Relaxed surfaces of TiW7 (Im-3m)

Miller indices refer to the conventional cell with roughly a = 6.3 Å. A slab's termination, or an adsorbate's site, needn't be the most stable one. Unless it was free, the lattice is the bulk crystal's, which may come from another functional.

A (110) slab with OH added as an adsorbate (HOTi4W28), relaxed in RPBE with the first 16 atoms held:
34
Lattice="3.6857 5.2124 0 -7.3714 5.2124 0 0 0 21.511" pbc="T T F"
W -1.856 1.312 6.206
W 0.914 1.293 6.18
W -5.516 3.9 6.206
W -2.757 3.919 6.18
W 0.013 3.9 6.206
W 2.771 3.919 6.18
W -3.699 6.525 6.206
W -0.929 6.505 6.18
W 0 0 8.377
Ti -3.686 2.606 8.377
W -0.921 2.606 8.377
Ti 1.843 2.606 8.377
W -4.607 5.212 8.377
W -1.843 5.212 8.377
W 0.921 5.212 8.377
W -2.764 7.819 8.377
W -2.77 3.907 10.646
W -0.027 3.923 10.644
W -0.913 6.52 10.637
W -5.548 3.926 10.669
W 2.752 3.908 10.655
W -6.441 6.516 10.669
W -3.665 6.492 10.664
W 1.862 6.498 10.665
W -0.944 2.624 12.811
W 1.835 2.691 12.772
W 0.904 5.214 12.823
W -2.757 7.764 12.787
W -0.004 7.821 12.795
W -4.617 5.167 12.897
Ti -1.86 5.202 12.914
Ti -3.679 10.408 13.032
O -5.947 5.413 14.531
H -5.907 6.165 15.148
